Relaxed structures from a DFT study of an O vacancy near the interface of Al2O3 on cation-terminated In0.5Ga0.5As(001)

They can include metastable forms and reference structures, such as a clean host or a free molecule. Learned potentials proposed many of the starting structures, and made any amorphous part.

A periodic cell (Al58As48Ga28H2In28O97), relaxed in r2SCAN:
261
Lattice="11.849 0 0 0 11.7451 0 0.4268 0.5867 31.418" pbc="T T T"
In 0.459 0.146 0.091
O 7.911 10.642 0.112
Ga 2.645 3.337 0.22
In 11.388 6.613 0.321
In 6.152 0.102 0.439
Ga 5.867 6.276 0.399
Ga 8.961 9.305 0.843
Ga 2.916 9.229 0.929
As 4.272 4.86 1.604
As 7.612 1.873 1.655
As 10.179 4.751 1.669
As 1.658 1.746 1.849
As 7.425 7.575 1.794
As 1.514 7.534 1.854
As 10.516 10.823 1.896
As 4.427 10.716 2.023
In 5.931 3.323 3.065
In 11.848 3.31 3.115
Ga 8.966 0.438 3.214
Ga 8.851 6.107 3.24
Ga 3.004 6.177 3.291
In 0.055 9.179 3.34
Ga 2.994 0.425 3.406
In 5.965 9.092 3.38
As 4.434 1.896 4.724
As 10.285 1.894 4.708
As 1.629 4.685 4.687
As 7.489 4.691 4.71
As 10.239 7.645 4.675
As 7.632 10.629 4.683
As 4.305 7.669 4.779
As 1.671 10.616 4.803
In 6.008 0.341 6.148
In 11.886 6.199 6.132
In 11.865 0.376 6.165
Ga 3.012 3.281 6.187
Ga 8.906 3.281 6.186
In 5.952 6.197 6.194
Ga 8.938 9.136 6.166
Ga 2.998 9.154 6.26
As 1.652 1.804 7.645
As 10.297 4.736 7.634
As 7.568 7.679 7.64
As 10.301 10.604 7.63
As 7.581 1.792 7.664
As 4.368 4.728 7.665
As 1.621 7.655 7.656
As 4.407 10.627 7.653
Ga 3.021 0.332 9.102
Ga 8.95 0.312 9.109
In 5.981 3.265 9.124
In 11.894 3.263 9.111
Ga 3.005 6.191 9.103
Ga 8.947 6.208 9.09
In 5.976 9.138 9.127
In 11.878 9.134 9.113
As 4.387 1.787 10.579
As 10.323 1.765 10.586
As 1.638 4.748 10.573
As 7.6 4.746 10.57
As 4.392 7.622 10.574
As 10.314 7.634 10.589
As 1.642 10.602 10.557
As 7.598 10.584 10.584
In 6.031 0.349 12.035
Ga 3.011 3.274 11.999
Ga 8.973 3.273 12.016
Ga 2.985 9.085 11.972
Ga 8.941 9.084 12.038
In 11.915 0.298 12.08
In 6.022 6.195 12.08
In 11.916 6.189 12.094
As 4.386 10.538 13.357
As 7.622 1.849 13.496
As 1.647 1.855 13.485
As 4.399 4.693 13.487
As 10.301 10.52 13.505
As 10.349 4.675 13.554
As 7.64 7.625 13.585
As 1.656 7.684 13.554
Ga 3.067 0.303 14.741
Ga 8.986 0.331 14.893
Ga 3.045 6.158 14.93
In 5.976 9.175 14.898
In 5.959 3.23 15.003
In 11.93 3.251 15.105
Ga 9.008 6.096 15.066
In 11.797 9.025 15.068
As 1.615 10.721 16.204
As 4.511 1.485 16.316
As 7.471 10.783 16.309
As 4.497 7.589 16.376
As 10.382 1.607 16.492
As 7.642 4.562 16.524
As 1.779 4.732 16.485
As 10.386 7.453 16.681
Ga 2.902 9.073 17.407
Ga 8.768 9.123 17.491
Ga 3.09 2.923 17.607
In 6.415 6.464 17.783
In 0.442 0.498 18.006
Ga 8.895 2.845 17.992
O 1.544 8.009 18.158
In 6.106 0.405 18.268
In 0.506 6.197 18.303
O 7.385 8.177 18.379
O 1.654 2.127 18.568
O 7.901 1.49 18.898
O 4.366 3.331 18.925
H 9.652 3.741 19.009
O 2.833 10.026 19.095
O 8.784 10.154 19.127
O 3.42 6.024 19.511
O 4.357 0.694 19.573
Al 1.391 8.981 19.604
O 5.752 10.243 19.681
O 0.788 4.62 19.753
Al 4.625 4.833 19.772
O 6.111 5.83 19.779
Al 7.248 9.3 19.758
O 11.534 9.318 19.847
O 11.722 11.74 19.937
Al 1.206 2.951 20.058
Al 10.241 10.628 20.117
Al 4.074 10.782 20.14
Al 4.423 2.239 20.546
O 11.846 6.951 20.473
Al 8.082 1.449 20.714
O 11.523 2.483 20.796
O 6.331 2.172 20.854
Al 3.165 6.812 20.997
O 2.323 8.314 20.959
O 9.645 0.472 21.091
O 2.656 2.924 21.079
Al 0.535 5.503 21.238
O 7.251 8.196 21.185
Al 11.057 8.329 21.343
O 4.821 4.006 21.355
Al 6.257 6.697 21.352
O 9.639 9.549 21.433
O 8.628 3.071 21.472
Al 11.487 0.824 21.613
O 3.247 10.602 21.81
Al 10.356 3.265 21.919
Al 6.763 3.654 21.87
O 7.409 11.878 21.862
O 2.194 5.655 21.993
O 4.617 6.924 21.997
O 4.368 1.181 22.132
O 11.036 4.886 22.213
O 7.001 5.403 22.32
O 1.312 0.904 22.363
Al 3.136 4.065 22.431
O 9.946 7.368 22.463
Al 8.538 8.523 22.487
O 0.396 9.018 22.529
Al 2.214 9.231 22.491
Al 6.049 1.043 22.55
Al 9.048 11.421 22.759
Al 2.942 12.108 22.791
O 10.931 11.404 23.012
O 11.071 2.293 23.226
O 6.583 2.646 23.308
Al 10.358 5.997 23.466
O 1.66 3.726 23.592
O 4.219 4.739 23.687
O 2.936 8.079 23.66
O 8.579 9.921 23.668
Al 1.099 2.037 23.764
Al 3.852 6.538 23.8
O 7.639 7.629 23.812
Al 11.858 10.187 23.823
O 8.906 1.101 23.894
Al 7.397 5.913 23.994
O 1.831 10.291 24.101
O 9.04 5.102 24.192
O 2.868 1.284 24.326
O 6.238 12.138 24.317
O 11.807 6.325 24.448
Al 7.4 1.713 24.529
Al 1.238 5.066 24.729
O 5.284 6.756 24.8
Al 10.368 1.612 24.863
Al 2.441 8.941 25.134
Al 8.207 8.884 25.085
O 12.15 1.377 25.188
O 6.867 4.767 25.22
O 11.052 9.492 25.223
Al 5.093 4.71 25.257
O 2.68 5.896 25.267
O 6.384 9.469 25.407
O 9.494 7.506 25.552
Al 8.6 4.078 25.672
Al 11.443 7.718 25.721
Al 3.772 1.464 25.849
O 10.295 3.289 25.777
Al 6.131 11.178 25.81
O 7.889 2.459 25.98
O 4.676 3.049 25.958
Al 5.418 8.102 25.95
O 1.277 8.27 26.247
O 9.8 12.176 26.234
O 1.083 4.247 26.3
O 3.755 8.698 26.277
O 4.637 11.788 26.487
O 8.62 9.649 26.679
Al 10.32 10.446 26.675
Al 0.823 0.961 26.781
Al 2.652 5.056 27.027
O 4.569 5.351 26.961
O 12.16 11.093 27.027
O 2.461 1.444 27.079
Al 11.482 3.58 27.077
O 11.166 6.53 27.078
Al 9.403 6.623 27.072
O 8.739 5.014 27.201
O 6.547 7.446 27.206
O 7.011 11.975 27.173
Al 8.507 1.223 27.32
Al 2.632 8.033 27.644
Al 4.89 3.639 27.742
O 11.634 1.969 27.824
O 1.941 6.392 28.005
Al 7.643 8.841 28.035
O 3.137 3.755 28.204
Al 5.574 6.312 28.24
O 10.847 9.382 28.183
Al 5.476 12.046 28.327
O 4.969 2.048 28.437
O 8.632 2.607 28.441
O 6.051 9.711 28.442
Al 12.125 6.144 28.486
O 8.859 7.436 28.479
O 4.18 7.519 28.517
Al 8.006 4.181 28.621
O 6.276 4.632 28.56
Al 0.431 10.292 28.565
Al 3.143 1.883 28.721
O 11.769 4.417 28.671
O 2.018 9.454 28.727
O 9.342 12.036 28.8
O 3.762 11.842 29.099
Al 10.789 1.204 29.216
Al 9.994 8.447 29.464
Al 5.19 8.608 29.473
O 8.46 9.522 29.492
O 11.44 7.149 29.703
O 11.904 11.613 29.7
Al 3.028 10.478 29.807
Al 8.139 11.191 29.775
O 6.567 12.022 29.808
O 1.831 2.072 29.914
Al 0.69 3.439 29.985
O 6.135 7.168 30.012
O 11.067 2.455 30.503
O 4.195 9.407 30.647
H 4.207 3.352 30.738
O 1.48 4.623 31.008
In 9.29 3.912 31.073
O 10.416 8.797 31.19
O 2.176 10.834 31.296

A periodic cell (Al58As48Ga28H2In28O97, charge -2), relaxed in r2SCAN:
261
Lattice="11.849 0 0 0 11.7451 0 0.4268 0.5867 31.418" pbc="T T T"
In 0.434 0.17 0.028
O 7.916 10.649 0.124
Ga 6.338 5.768 0.201
Ga 2.689 3.437 0.321
In 6.161 0.12 0.424
In 11.371 6.639 0.352
Ga 2.908 9.235 0.925
Ga 8.922 9.281 0.908
As 4.235 5.029 1.591
As 7.492 1.974 1.661
As 10.072 4.844 1.697
As 1.619 1.758 1.835
As 7.322 7.634 1.78
As 1.455 7.6 1.897
As 10.477 10.875 1.876
As 4.397 10.761 2.016
In 11.782 3.327 3.046
In 5.757 3.404 3.024
Ga 8.913 0.511 3.163
Ga 8.761 6.267 3.229
Ga 2.939 6.188 3.285
In 11.838 9.255 3.348
Ga 2.946 0.468 3.397
In 5.952 9.143 3.367
As 10.225 1.952 4.694
As 1.526 4.724 4.691
As 7.421 4.742 4.666
As 10.19 7.722 4.713
As 7.577 10.719 4.695
As 4.357 1.946 4.751
As 4.251 7.726 4.77
As 1.634 10.658 4.819
In 5.951 0.411 6.146
In 11.811 0.43 6.135
Ga 8.83 3.352 6.147
In 11.821 6.249 6.134
Ga 2.921 3.326 6.179
In 5.9 6.241 6.154
Ga 8.881 9.217 6.162
Ga 2.963 9.188 6.258
As 10.231 4.783 7.638
As 7.514 7.723 7.634
As 10.257 10.667 7.641
As 1.587 1.842 7.66
As 7.536 1.852 7.67
As 4.31 4.777 7.653
As 1.577 7.692 7.667
As 4.362 10.676 7.663
Ga 2.972 0.374 9.098
Ga 8.904 0.369 9.104
In 5.928 3.322 9.105
In 11.833 3.312 9.102
Ga 2.962 6.23 9.098
Ga 8.89 6.256 9.081
In 5.932 9.178 9.115
In 11.834 9.18 9.1
As 4.349 1.831 10.58
As 10.281 1.809 10.6
As 1.597 4.78 10.577
As 7.555 4.785 10.58
As 4.354 7.66 10.58
As 10.275 7.676 10.59
As 1.603 10.635 10.568
As 7.561 10.62 10.586
In 5.996 0.387 12.023
Ga 2.974 3.308 11.996
Ga 8.934 3.313 12.019
Ga 2.951 9.118 11.972
Ga 8.907 9.123 12.035
In 11.878 0.336 12.076
In 5.984 6.236 12.079
In 11.879 6.228 12.085
As 4.36 10.57 13.359
As 1.621 1.881 13.492
As 7.594 1.876 13.502
As 4.369 4.723 13.493
As 10.273 10.551 13.515
As 10.322 4.709 13.561
As 1.628 7.708 13.562
As 7.617 7.653 13.592
Ga 3.043 0.33 14.744
Ga 8.964 0.363 14.901
Ga 3.019 6.182 14.937
In 5.956 9.207 14.894
In 5.933 3.258 15
In 11.912 3.283 15.103
Ga 8.984 6.123 15.073
In 11.774 9.05 15.068
As 1.598 10.738 16.212
As 4.504 1.499 16.316
As 7.462 10.796 16.32
As 4.487 7.612 16.375
As 10.373 1.635 16.498
As 7.62 4.58 16.53
As 1.768 4.747 16.5
As 10.377 7.469 16.689
Ga 2.892 9.09 17.405
Ga 8.763 9.135 17.499
Ga 3.09 2.933 17.612
In 6.396 6.483 17.792
In 0.427 0.513 18.016
Ga 8.889 2.869 17.998
O 1.548 8.014 18.163
In 6.113 0.417 18.271
In 0.499 6.205 18.323
O 7.384 8.187 18.39
O 1.661 2.127 18.573
O 7.919 1.491 18.898
O 4.376 3.327 18.927
H 9.638 3.775 19.012
O 2.843 10.028 19.099
O 8.795 10.157 19.137
O 3.443 6.017 19.513
O 4.366 0.687 19.567
Al 1.408 8.983 19.612
O 5.762 10.236 19.698
O 0.805 4.613 19.762
Al 4.644 4.823 19.782
O 6.128 5.823 19.784
Al 7.261 9.3 19.779
O 11.55 9.309 19.857
O 11.736 11.732 19.945
Al 1.219 2.944 20.068
Al 10.258 10.619 20.131
Al 4.088 10.777 20.147
O 11.851 6.933 20.473
Al 4.44 2.228 20.552
Al 8.1 1.433 20.717
O 6.349 2.157 20.847
O 11.531 2.474 20.788
Al 3.182 6.798 21.005
O 2.337 8.299 20.958
O 9.661 0.455 21.096
O 2.673 2.911 21.084
O 7.267 8.182 21.193
Al 0.547 5.49 21.25
O 4.84 3.987 21.357
Al 6.275 6.683 21.365
Al 11.072 8.314 21.351
O 9.649 9.525 21.431
O 8.646 3.054 21.471
Al 11.499 0.822 21.637
O 3.265 10.579 21.81
O 7.424 11.851 21.847
Al 10.372 3.253 21.927
Al 6.781 3.634 21.876
O 2.208 5.637 21.989
O 4.634 6.907 21.997
O 4.39 1.148 22.12
O 11.05 4.872 22.223
O 7.017 5.381 22.322
O 1.338 0.886 22.356
Al 3.147 4.051 22.443
O 9.971 7.348 22.47
Al 8.559 8.5 22.498
O 0.415 8.998 22.529
Al 2.23 9.21 22.498
Al 6.07 1.011 22.553
Al 9.064 11.397 22.768
Al 2.962 12.083 22.793
O 10.949 11.369 23.006
O 11.096 2.248 23.203
O 6.601 2.614 23.302
Al 10.374 5.984 23.493
O 1.673 3.708 23.595
O 4.24 4.717 23.689
O 2.949 8.053 23.657
O 8.596 9.894 23.674
Al 1.135 2.011 23.772
Al 3.865 6.513 23.829
O 7.67 7.597 23.811
Al 11.876 10.16 23.834
O 8.927 1.087 23.88
Al 7.412 5.885 24.006
O 1.854 10.269 24.095
O 9.057 5.066 24.181
O 2.897 1.272 24.315
O 6.271 12.102 24.298
Al 7.42 1.687 24.532
O 11.833 6.295 24.459
Al 1.256 5.037 24.759
O 5.319 6.733 24.79
Al 10.395 1.581 24.866
Al 8.226 8.844 25.1
Al 2.462 8.919 25.14
O 12.179 1.328 25.17
O 6.893 4.726 25.214
O 11.064 9.447 25.214
Al 5.122 4.677 25.265
O 2.705 5.872 25.269
O 6.403 9.433 25.39
O 9.526 7.457 25.554
Al 8.638 4.044 25.68
Al 11.47 7.685 25.747
Al 3.803 1.435 25.849
O 10.341 3.26 25.75
Al 6.156 11.139 25.794
O 4.719 3.009 25.934
O 7.922 2.426 25.976
Al 5.446 8.067 25.968
O 1.302 8.238 26.242
O 9.823 12.125 26.202
O 1.113 4.21 26.316
O 3.781 8.668 26.262
O 4.655 11.739 26.446
O 8.637 9.607 26.684
Al 10.336 10.406 26.68
Al 0.851 0.917 26.776
O 4.615 5.321 26.952
O 12.196 11.037 26.979
O 2.49 1.409 27.064
Al 11.501 3.543 27.103
Al 2.695 5.022 27.055
O 11.202 6.499 27.103
Al 9.436 6.589 27.092
O 7.036 11.938 27.147
O 8.8 4.974 27.194
O 6.61 7.406 27.168
Al 8.553 1.167 27.315
Al 4.96 3.599 27.731
Al 2.674 7.994 27.653
O 11.653 1.917 27.792
O 1.963 6.358 28.011
Al 7.655 8.794 28.059
O 3.207 3.716 28.186
O 10.872 9.336 28.161
Al 5.666 6.272 28.259
Al 5.509 11.985 28.325
O 5.013 1.992 28.399
O 8.815 2.561 28.38
O 6.365 4.552 28.493
Al 12.151 6.102 28.529
O 8.893 7.41 28.491
O 4.22 7.485 28.485
O 6.057 9.654 28.461
Al 0.464 10.245 28.528
Al 3.193 1.852 28.708
Al 8.126 4.105 28.652
O 11.813 4.368 28.692
O 2.05 9.415 28.707
O 9.371 11.962 28.772
O 3.803 11.79 29.068
Al 10.802 1.18 29.209
Al 10.015 8.438 29.48
Al 5.214 8.529 29.521
O 8.477 9.496 29.497
O 11.936 11.553 29.636
O 11.469 7.146 29.72
Al 3.047 10.448 29.798
Al 8.172 11.165 29.793
O 6.604 12.001 29.791
O 1.926 2.06 29.902
O 6.182 7.082 29.918
Al 0.728 3.39 30.035
O 11.255 2.27 30.533
O 4.188 9.363 30.653
H 4.223 3.387 30.825
O 1.5 4.617 31.027
O 10.402 8.805 31.209
In 8.723 4.502 31.26
O 2.187 10.845 31.271

A periodic cell (Al58As48Ga28H2In28O97, charge +1, net moment 1 μB), relaxed in r2SCAN:
261
Lattice="11.849 0 0 0 11.7451 0 0.4268 0.5867 31.418" pbc="T T T"
In 0.494 0.128 0.108
O 7.895 10.629 0.114
Ga 2.657 3.345 0.226
In 11.406 6.627 0.297
In 6.095 0.028 0.435
Ga 5.843 6.295 0.402
Ga 8.955 9.295 0.839
Ga 2.915 9.201 0.931
As 4.261 4.869 1.601
As 7.527 1.795 1.687
As 10.197 4.765 1.652
As 1.67 1.745 1.848
As 7.416 7.572 1.789
As 1.504 7.522 1.859
As 10.518 10.812 1.883
As 4.405 10.682 2.053
In 11.85 3.282 3.126
In 5.9 3.351 3.083
Ga 8.984 0.397 3.236
Ga 8.823 6.1 3.235
Ga 2.991 6.168 3.301
In 0.049 9.171 3.345
Ga 2.983 0.417 3.42
In 5.963 9.07 3.4
As 4.43 1.883 4.726
As 10.276 1.883 4.708
As 1.617 4.679 4.689
As 7.485 4.682 4.712
As 10.233 7.627 4.662
As 7.623 10.617 4.69
As 4.294 7.652 4.786
As 1.662 10.606 4.807
In 11.875 6.192 6.142
In 6.004 0.335 6.163
In 11.86 0.364 6.178
Ga 3.004 3.269 6.192
Ga 8.9 3.269 6.196
In 5.945 6.186 6.207
Ga 8.936 9.119 6.168
Ga 2.991 9.145 6.268
As 1.647 1.797 7.646
As 10.29 4.726 7.634
As 7.563 7.67 7.639
As 10.294 10.589 7.628
As 7.577 1.785 7.668
As 4.359 4.715 7.665
As 1.614 7.647 7.656
As 4.402 10.616 7.652
Ga 3.017 0.323 9.106
Ga 8.947 0.3 9.114
In 5.975 3.257 9.132
In 11.89 3.256 9.119
Ga 2.999 6.183 9.106
Ga 8.943 6.199 9.094
In 5.972 9.13 9.133
In 11.874 9.126 9.121
As 4.382 1.778 10.579
As 10.32 1.754 10.583
As 1.635 4.742 10.573
As 7.595 4.74 10.569
As 4.389 7.612 10.571
As 10.31 7.624 10.588
As 1.639 10.596 10.556
As 7.594 10.577 10.584
In 6.029 0.342 12.039
Ga 3.008 3.267 12
Ga 8.971 3.266 12.016
Ga 2.984 9.078 11.972
Ga 8.938 9.077 12.039
In 11.914 0.292 12.084
In 6.02 6.189 12.084
In 11.914 6.183 12.098
As 4.384 10.532 13.354
As 7.62 1.844 13.493
As 1.645 1.85 13.484
As 4.398 4.685 13.485
As 10.3 10.514 13.502
As 10.347 4.667 13.55
As 7.639 7.62 13.584
As 1.655 7.679 13.551
Ga 3.066 0.299 14.739
Ga 8.987 0.327 14.89
Ga 3.046 6.153 14.928
In 5.976 9.172 14.898
In 5.959 3.225 15.004
In 11.928 3.246 15.106
Ga 9.008 6.089 15.063
In 11.798 9.021 15.067
As 1.616 10.717 16.199
As 4.51 1.48 16.315
As 7.471 10.781 16.305
As 4.498 7.585 16.372
As 10.38 1.603 16.492
As 7.644 4.557 16.521
As 1.782 4.726 16.481
As 10.386 7.449 16.676
Ga 2.905 9.072 17.402
Ga 8.77 9.123 17.486
Ga 3.093 2.92 17.606
In 6.419 6.462 17.774
In 0.445 0.496 18
Ga 8.895 2.842 17.993
O 1.548 8.007 18.153
In 6.108 0.404 18.264
In 0.508 6.197 18.29
O 7.387 8.176 18.373
O 1.655 2.124 18.567
O 7.894 1.493 18.906
O 4.369 3.331 18.925
H 9.654 3.735 19.012
O 2.834 10.029 19.089
O 8.782 10.158 19.122
O 3.421 6.026 19.506
O 4.366 0.698 19.582
Al 1.392 8.981 19.595
O 0.789 4.624 19.747
Al 7.247 9.301 19.747
O 5.754 10.246 19.675
Al 4.627 4.836 19.766
O 6.112 5.834 19.773
O 11.535 9.326 19.835
O 11.714 11.747 19.934
Al 1.207 2.954 20.053
Al 10.238 10.633 20.109
Al 4.076 10.784 20.135
Al 4.426 2.244 20.547
O 11.854 6.961 20.47
Al 8.08 1.46 20.721
O 11.528 2.488 20.804
O 6.334 2.184 20.873
Al 3.167 6.819 20.988
O 2.326 8.322 20.955
O 9.643 0.482 21.1
O 2.656 2.925 21.076
Al 0.543 5.511 21.227
O 7.253 8.205 21.18
Al 6.258 6.707 21.339
Al 11.061 8.339 21.331
O 4.819 4.016 21.354
O 9.646 9.559 21.429
O 8.63 3.082 21.481
Al 11.488 0.825 21.602
O 3.249 10.612 21.807
Al 10.36 3.274 21.918
Al 6.768 3.668 21.877
O 7.411 11.9 21.886
O 2.199 5.662 21.991
O 4.619 6.931 21.991
O 4.371 1.2 22.145
O 11.044 4.895 22.205
O 7 5.419 22.319
O 1.309 0.907 22.365
Al 3.142 4.069 22.419
O 9.947 7.381 22.456
Al 8.541 8.541 22.477
O 0.396 9.036 22.519
Al 2.216 9.241 22.483
Al 6.053 1.07 22.565
Al 9.043 11.45 22.772
Al 2.944 12.117 22.785
O 10.924 11.431 23.032
O 11.068 2.317 23.241
O 6.591 2.672 23.331
Al 10.366 6.01 23.445
O 1.668 3.73 23.587
O 4.22 4.745 23.685
O 2.939 8.085 23.653
O 8.583 9.939 23.666
Al 1.095 2.047 23.758
Al 3.859 6.546 23.781
O 7.642 7.65 23.811
Al 11.859 10.199 23.814
O 8.895 1.124 23.93
Al 7.389 5.937 23.987
O 1.83 10.295 24.101
O 9.044 5.123 24.175
O 2.869 1.279 24.331
O 6.231 12.168 24.345
O 11.809 6.336 24.44
Al 7.39 1.741 24.568
Al 1.241 5.077 24.709
O 5.293 6.759 24.789
Al 10.377 1.616 24.862
Al 2.442 8.944 25.125
Al 8.213 8.899 25.075
O 12.155 1.394 25.193
Al 5.097 4.713 25.244
O 6.874 4.777 25.214
O 11.056 9.502 25.218
O 2.679 5.905 25.261
O 6.391 9.483 25.41
O 9.497 7.524 25.548
Al 8.618 4.098 25.627
Al 11.447 7.725 25.708
Al 3.78 1.459 25.842
O 10.292 3.295 25.788
Al 6.146 11.189 25.822
Al 5.423 8.111 25.932
O 7.886 2.496 26.033
O 4.678 3.052 25.957
O 1.279 8.277 26.245
O 1.082 4.258 26.286
O 3.759 8.698 26.269
O 9.808 12.195 26.261
O 4.655 11.796 26.511
O 8.624 9.659 26.676
Al 10.326 10.45 26.664
Al 0.839 0.959 26.772
Al 2.641 5.067 27.007
O 4.562 5.354 26.954
O 12.164 11.098 27.027
O 2.473 1.437 27.08
Al 11.499 3.579 27.068
O 11.165 6.531 27.068
Al 9.407 6.646 27.061
O 8.733 5.033 27.168
O 6.54 7.45 27.202
O 7.029 11.993 27.189
Al 8.522 1.242 27.352
Al 2.633 8.036 27.631
Al 4.85 3.643 27.73
O 11.653 1.971 27.83
O 1.941 6.396 27.998
Al 7.642 8.85 28.027
O 3.11 3.759 28.196
Al 5.547 6.332 28.229
O 10.851 9.383 28.175
Al 5.475 12.057 28.324
O 4.967 2.063 28.444
O 6.056 9.717 28.442
O 8.608 2.64 28.538
Al 7.917 4.171 28.463
Al 12.125 6.147 28.473
O 8.853 7.431 28.481
O 4.174 7.529 28.519
O 6.243 4.648 28.569
Al 0.446 10.276 28.552
Al 3.144 1.874 28.722
O 11.767 4.417 28.668
O 2.032 9.451 28.723
O 9.352 12.075 28.829
O 3.769 11.846 29.112
Al 10.848 1.166 29.214
Al 9.994 8.451 29.456
Al 5.195 8.614 29.47
O 8.473 9.536 29.475
O 11.439 7.151 29.689
O 11.937 11.586 29.706
Al 3.037 10.474 29.808
Al 8.143 11.2 29.775
O 6.569 12.027 29.803
O 1.832 2.058 29.912
Al 0.724 3.445 29.964
O 6.133 7.169 30.01
O 11.095 2.433 30.504
H 4.205 3.35 30.732
O 4.208 9.407 30.652
O 1.49 4.622 31.003
O 10.411 8.791 31.184
In 9.414 3.662 31.251
O 2.185 10.813 31.3
